Relaxed structures: P6/mmm CoSn(0001) on F-43m InSb(111)A

3 cells of CoSn(0001) on 4 of InSb(111)A, with [01-10] along [10-1]; the film is strained by +1.9% and +1.9% in the plane and −0.9% along its normal. The learned potential PET-MAD placed the film on the substrate, for up to three pairs of terminations. DFT then relaxed up to 6 Å on each side of the interface, with the rest of the substrate held and the rest of the film rigid, and the same atoms of each slab alone.

The interface (27 Co, 24 In, 24 Sb and 27 Sn atoms), relaxed in r2SCAN+rVV10:
102
Lattice="9.2313 0 0 -4.6157 7.9946 0 0 0 48" pbc="T T F"
In 9.188 0.015 6.942
Sb -2.288 3.994 9.475
Sb 2.289 3.996 9.481
Sb 0.003 7.962 9.477
Sb 4.62 7.984 9.88
In 2.422 1.385 10.538
In 6.815 1.385 10.537
In 4.617 5.19 10.536
In -0.002 5.319 10.524
Sb 2.308 1.332 13.391
Sb 6.923 1.332 13.391
Sb 0 5.33 13.391
Sb 4.616 5.33 13.391
In 0 2.665 14.333
In 4.616 2.665 14.333
In -2.308 6.662 14.333
In 2.308 6.662 14.333
Sb 0 2.665 17.159
Sb 4.616 2.665 17.159
Sb -2.308 6.662 17.159
Sb 2.308 6.662 17.159
In 0 0 18.101
In 4.616 0 18.101
In -2.308 3.997 18.101
In 2.308 3.997 18.101
Sb 0 0 20.928
Sb 4.616 0 20.928
Sb -2.308 3.997 20.928
Sb 2.308 3.997 20.928
In 2.308 1.332 21.87
In 6.923 1.332 21.87
In 0 5.33 21.87
In 4.616 5.33 21.87
Sb 2.482 0.991 24.743
Sb 7.028 1.499 24.652
Sb 4.391 5.367 24.733
Sb 0.063 5.499 24.689
In 0.379 2.759 25.166
In 4.592 2.686 25.642
In -2.425 6.278 25.876
In 2.259 6.929 25.886
In -1.217 2.649 27.563
Sb 5.078 2.631 28.636
In -2.656 5.389 28.584
In 1.946 7.868 28.582
Sb 1.949 2.662 28.666
Sb -4.257 7.971 28.71
Sb 0.368 5.315 28.76
Co 1.184 1.317 30.689
Co 5.737 1.274 30.688
Co 3.487 2.639 30.665
Co 1.199 3.97 30.721
Co 5.742 3.992 30.68
Sn 3.476 5.327 30.718
Co -3.453 6.646 30.732
Sn -1.149 7.945 30.717
Sn -1.155 2.639 30.783
Co -1.152 5.304 30.764
Co 1.169 6.637 30.752
Co 3.464 7.96 30.758
Sn 1.95 2.635 32.776
Sn 5.011 2.639 32.766
Sn -2.699 5.296 32.789
Sn 0.395 5.298 32.792
Sn -4.217 7.975 32.784
Sn 1.924 7.982 32.796
Co 1.178 1.303 34.846
Co 5.778 1.314 34.849
Sn -1.143 2.64 34.833
Co 3.472 2.632 34.844
Co 5.773 3.969 34.847
Sn 3.471 5.306 34.848
Sn -1.143 7.963 34.848
Co 1.173 3.971 34.852
Co -1.147 5.29 34.856
Co -3.463 6.633 34.854
Co 1.158 6.64 34.856
Co 3.472 7.985 34.854
Sn 1.931 2.64 36.92
Sn 5.009 2.639 36.918
Sn -2.685 5.305 36.92
Sn 0.394 5.304 36.918
Sn -4.222 7.969 36.918
Sn 1.931 7.97 36.92
Co 1.16 1.306 38.98
Co 5.77 1.306 38.981
Sn -1.15 2.638 39.006
Co 3.47 2.643 38.979
Co 1.155 3.97 38.981
Co 5.776 3.971 38.98
Co -1.146 5.308 38.979
Sn 3.465 5.303 39.006
Co -3.461 6.635 38.981
Co 1.16 6.636 38.98
Sn -1.15 7.968 39.006
Co 3.47 7.973 38.979
Sn 1.93 2.641 41.088
Sn 5.008 2.639 41.093
Sn -2.686 5.306 41.088
Sn 0.392 5.304 41.093
Sn -4.223 7.969 41.093
Sn 1.93 7.97 41.088

The strained slab of P6/mmm CoSn(0001) alone (27 Co and 27 Sn atoms), relaxed in r2SCAN+rVV10:
54
Lattice="9.2313 0 0 -4.6157 7.9946 0 0 0 24" pbc="T T F"
Sn -1.159 2.648 6.672
Sn 3.457 5.313 6.671
Sn -1.159 7.978 6.671
Co 1.149 1.314 6.972
Co 5.775 1.302 6.97
Co 3.472 2.646 6.97
Co 1.16 3.965 6.97
Co 5.765 3.978 6.972
Co -1.142 5.311 6.969
Co -3.457 6.632 6.969
Co 1.149 6.644 6.972
Co 3.474 7.976 6.97
Sn 1.932 2.639 8.959
Sn 5.009 2.639 8.959
Sn -2.684 5.303 8.958
Sn 0.394 5.304 8.959
Sn -4.222 7.969 8.959
Sn 1.932 7.968 8.958
Co 1.163 1.307 11.03
Co 5.779 1.307 11.032
Sn -1.145 2.64 11.006
Co 3.47 2.64 11.032
Co 1.163 3.972 11.032
Co 5.779 3.972 11.03
Co -1.146 5.305 11.032
Sn 3.47 5.304 11.006
Co -3.453 6.636 11.032
Co 1.163 6.637 11.03
Sn -1.145 7.969 11.006
Co 3.47 7.969 11.032
Sn 1.931 2.641 13.098
Sn 5.01 2.64 13.096
Sn -2.684 5.306 13.098
Sn 0.394 5.304 13.096
Sn -4.221 7.969 13.096
Sn 1.931 7.97 13.098
Co 1.16 1.307 15.158
Co 5.771 1.306 15.159
Sn -1.15 2.639 15.184
Co 3.47 2.644 15.157
Co 1.155 3.971 15.159
Co 5.776 3.971 15.158
Co -1.146 5.309 15.157
Sn 3.466 5.304 15.184
Co -3.46 6.636 15.159
Co 1.16 6.636 15.158
Sn -1.15 7.968 15.184
Co 3.47 7.973 15.157
Sn 1.93 2.641 17.266
Sn 5.008 2.639 17.27
Sn -2.686 5.306 17.266
Sn 0.393 5.304 17.27
Sn -4.223 7.969 17.27
Sn 1.93 7.971 17.266

The interface (27 Co, 24 In, 24 Sb and 27 Sn atoms), relaxed in r2SCAN+rVV10:
102
Lattice="9.2313 0 0 -4.6157 7.9946 0 0 0 48" pbc="T T F"
Sb 4.703 0.044 7.194
Sb 9.156 0.042 7.198
Sb 6.927 3.902 7.196
In 2.316 0.722 8.486
In 6.93 1.331 8.492
In -0.515 5.628 8.481
In 5.147 5.63 8.488
Sb 2.31 1.347 11.242
Sb 0.013 5.321 11.242
Sb 4.603 5.32 11.243
Sb 6.924 1.331 11.306
In 0 2.665 12.2
In 4.616 2.665 12.2
In -2.308 6.662 12.2
In 2.308 6.662 12.2
Sb 0 2.665 15.027
Sb 4.616 2.665 15.027
Sb -2.308 6.662 15.027
Sb 2.308 6.662 15.027
In 0 0 15.969
In 4.616 0 15.969
In -2.308 3.997 15.969
In 2.308 3.997 15.969
Sb 0 0 18.795
Sb 4.616 0 18.795
Sb -2.308 3.997 18.795
Sb 2.308 3.997 18.795
In 2.308 1.332 19.738
In 6.923 1.332 19.738
In 0 5.33 19.738
In 4.616 5.33 19.738
Sb 2.308 1.332 22.564
Sb 6.923 1.332 22.564
Sb 0 5.33 22.564
Sb 4.616 5.33 22.564
In -2.309 6.663 23.157
In -0.046 2.612 23.6
In 4.688 2.652 23.595
In 2.28 6.73 23.58
In 2.329 4.019 25.869
Sb 4.459 2.109 26.348
Sb -0.39 3.154 26.34
Sb 2.923 6.806 26.314
In 0.535 1.339 28.335
In 5.603 3.82 28.325
Sb -2.27 6.704 28.345
In 0.905 6.965 28.323
Sb 2.344 4.037 28.686
Sn 3.859 6.742 30.349
Co 1.542 0.048 30.352
Sn 3.93 1.381 30.355
Sn -0.749 4.001 30.359
Co -3.03 5.341 30.351
Co -0.709 6.729 30.351
Co 6.236 0.12 30.532
Co 8.409 1.373 30.537
Co 1.559 2.642 30.486
Co 6.242 2.631 30.535
Co 3.953 4.058 30.48
Co 1.528 5.425 30.48
Sn -2.268 6.706 32.425
Sn 0.806 1.336 32.519
Sn 2.348 4.042 32.493
Sn 5.461 4.057 32.517
Sn 0.774 6.726 32.517
Sn 6.961 1.375 32.605
Co 1.579 0.017 34.568
Co 6.176 0.038 34.596
Co -0.717 1.363 34.598
Sn 3.882 1.385 34.57
Co 1.587 2.699 34.576
Co 6.207 2.729 34.598
Sn -0.719 4.044 34.569
Co 3.889 4.054 34.577
Co -3.014 5.386 34.566
Co 1.571 5.372 34.576
Co -0.753 6.726 34.567
Sn 3.884 6.698 34.571
Sn 0.809 1.374 36.645
Sn 6.962 1.375 36.647
Sn 2.346 4.04 36.647
Sn 5.425 4.038 36.645
Sn -2.269 6.704 36.647
Sn 0.809 6.703 36.645
Co 1.571 0.04 38.708
Co 6.191 0.041 38.707
Co -0.73 1.378 38.706
Sn 3.881 1.373 38.733
Co 1.576 2.706 38.707
Co 6.186 2.705 38.708
Sn -0.734 4.038 38.733
Co 3.885 4.043 38.706
Co -3.04 5.37 38.707
Co 1.57 5.37 38.708
Co -0.73 6.707 38.706
Sn 3.881 6.702 38.733
Sn 0.808 1.373 40.819
Sn 6.961 1.375 40.815
Sn 2.345 4.04 40.815
Sn 5.424 4.038 40.819
Sn -2.27 6.705 40.815
Sn 0.808 6.703 40.819

The interface (27 Co, 24 In, 24 Sb and 27 Sn atoms), relaxed in r2SCAN+rVV10:
102
Lattice="9.2313 0 0 -4.6157 7.9946 0 0 0 48" pbc="T T F"
Sb 4.703 0.044 6.538
Sb 9.156 0.042 6.542
Sb 6.927 3.902 6.539
In 2.316 0.722 7.829
In 6.93 1.331 7.835
In -0.515 5.628 7.825
In 5.147 5.63 7.831
Sb 2.31 1.347 10.585
Sb 6.924 1.331 10.649
Sb 0.013 5.321 10.586
Sb 4.603 5.32 10.586
In 0 2.665 11.544
In 4.616 2.665 11.544
In -2.308 6.662 11.544
In 2.308 6.662 11.544
Sb 0 2.665 14.37
Sb 4.616 2.665 14.37
Sb -2.308 6.662 14.37
Sb 2.308 6.662 14.37
In 0 0 15.312
In 4.616 0 15.312
In -2.308 3.997 15.312
In 2.308 3.997 15.312
Sb 0 0 18.139
Sb 4.616 0 18.139
Sb -2.308 3.997 18.139
Sb 2.308 3.997 18.139
In 2.308 1.332 19.081
In 6.923 1.332 19.081
In 0 5.33 19.081
In 4.616 5.33 19.081
Sb 2.308 1.332 21.907
Sb 6.923 1.332 21.907
Sb 0 5.33 21.907
Sb 4.616 5.33 21.907
In -0.012 2.674 22.84
In 4.615 2.65 22.841
In 2.323 6.668 22.84
In -2.308 6.662 22.854
Sb 4.569 2.466 25.668
Sb -0.135 2.824 25.666
Sb -2.328 6.652 25.689
Sb 2.499 6.74 25.668
In 2.322 4.019 26.387
In 0.139 0.203 26.697
In 6.694 4.017 26.702
In 0.069 7.773 26.687
Sb 2.302 4.014 29.25
Sn 0.633 1.069 29.367
Sn 5.692 4.049 29.366
Sn 0.59 6.943 29.366
Sn 3.866 1.321 31.173
Co 1.523 2.666 31.172
Sn -0.811 4.013 31.172
Co 3.865 4.016 31.17
Co 1.523 5.369 31.169
Sn 3.859 6.717 31.175
Co 6.224 0.102 31.324
Co 8.348 1.372 31.324
Co 6.19 2.578 31.319
Co -3.049 5.465 31.342
Co -0.89 6.654 31.34
Co -2.995 7.928 31.343
Sn 0.769 1.363 33.305
Sn 2.303 4.015 33.269
Sn 5.368 4.011 33.304
Sn 0.773 6.67 33.305
Sn 6.918 1.35 33.422
Sn -2.312 6.679 33.434
Co 1.532 0.016 35.414
Co 6.147 0.017 35.413
Co -0.773 1.349 35.414
Sn 3.839 1.349 35.413
Co 1.532 2.681 35.413
Co 6.147 2.681 35.414
Sn -0.777 4.014 35.413
Co 3.842 4.014 35.414
Co -3.084 5.346 35.413
Co 1.532 5.346 35.414
Co -0.773 6.679 35.414
Sn 3.839 6.679 35.413
Sn 0.766 1.35 37.43
Sn 5.381 4.014 37.43
Sn 0.766 6.679 37.43
Sn 6.919 1.351 37.526
Sn 2.303 4.016 37.526
Sn -2.312 6.68 37.526
Co 1.492 0.086 39.513
Co -0.691 1.351 39.513
Co 1.488 2.61 39.512
Co 6.108 2.751 39.513
Co 3.925 4.016 39.513
Co 6.104 5.275 39.512
Co 1.492 5.416 39.513
Co -0.691 6.681 39.513
Co 1.488 7.94 39.512
Sn 3.839 1.351 39.699
Sn -0.777 4.016 39.699
Sn 3.839 6.681 39.699
Sn 6.919 1.348 41.47
Sn 2.303 4.013 41.47
Sn -2.312 6.678 41.47

The strained slab of P6/mmm CoSn(0001) alone (27 Co and 27 Sn atoms), relaxed in r2SCAN+rVV10:
54
Lattice="9.2313 0 0 -4.6157 7.9946 0 0 0 25.6" pbc="T T F"
Sn 0.773 1.35 6.758
Sn 5.389 4.015 6.758
Sn 0.773 6.68 6.758
Sn 3.85 1.351 8.491
Sn -0.765 4.016 8.492
Sn 3.85 6.681 8.492
Co 6.208 0.106 8.7
Co 8.362 1.35 8.696
Co 6.21 2.594 8.696
Co 1.593 2.771 8.699
Co 3.747 4.015 8.696
Co 1.594 5.259 8.696
Co -3.023 5.436 8.7
Co -0.869 6.68 8.697
Co -3.022 7.923 8.696
Sn 0.773 1.351 10.68
Sn 5.389 4.016 10.68
Sn 0.773 6.681 10.68
Sn 6.927 1.351 10.786
Sn 2.311 4.016 10.786
Sn -2.305 6.681 10.786
Co 1.54 0.017 12.8
Co 6.156 0.018 12.8
Co -0.765 1.35 12.8
Sn 3.847 1.351 12.799
Co 1.54 2.683 12.8
Co 6.156 2.682 12.8
Sn -0.768 4.015 12.799
Co 3.851 4.015 12.8
Co -3.075 5.348 12.8
Co 1.54 5.347 12.8
Co -0.765 6.68 12.8
Sn 3.847 6.68 12.799
Sn 0.774 1.351 14.817
Sn 5.39 4.016 14.817
Sn 0.774 6.681 14.817
Sn 6.928 1.352 14.912
Sn 2.312 4.017 14.912
Sn -2.304 6.682 14.912
Co 1.501 0.088 16.9
Co -0.682 1.353 16.899
Co 1.497 2.612 16.898
Co 6.117 2.752 16.9
Co 3.933 4.017 16.899
Co 6.113 5.277 16.898
Co 1.501 5.417 16.9
Co -0.682 6.682 16.899
Co 1.497 7.941 16.898
Sn 3.847 1.352 17.086
Sn -0.768 4.017 17.086
Sn 3.847 6.682 17.086
Sn 6.928 1.349 18.857
Sn 2.312 4.014 18.857
Sn -2.304 6.679 18.857
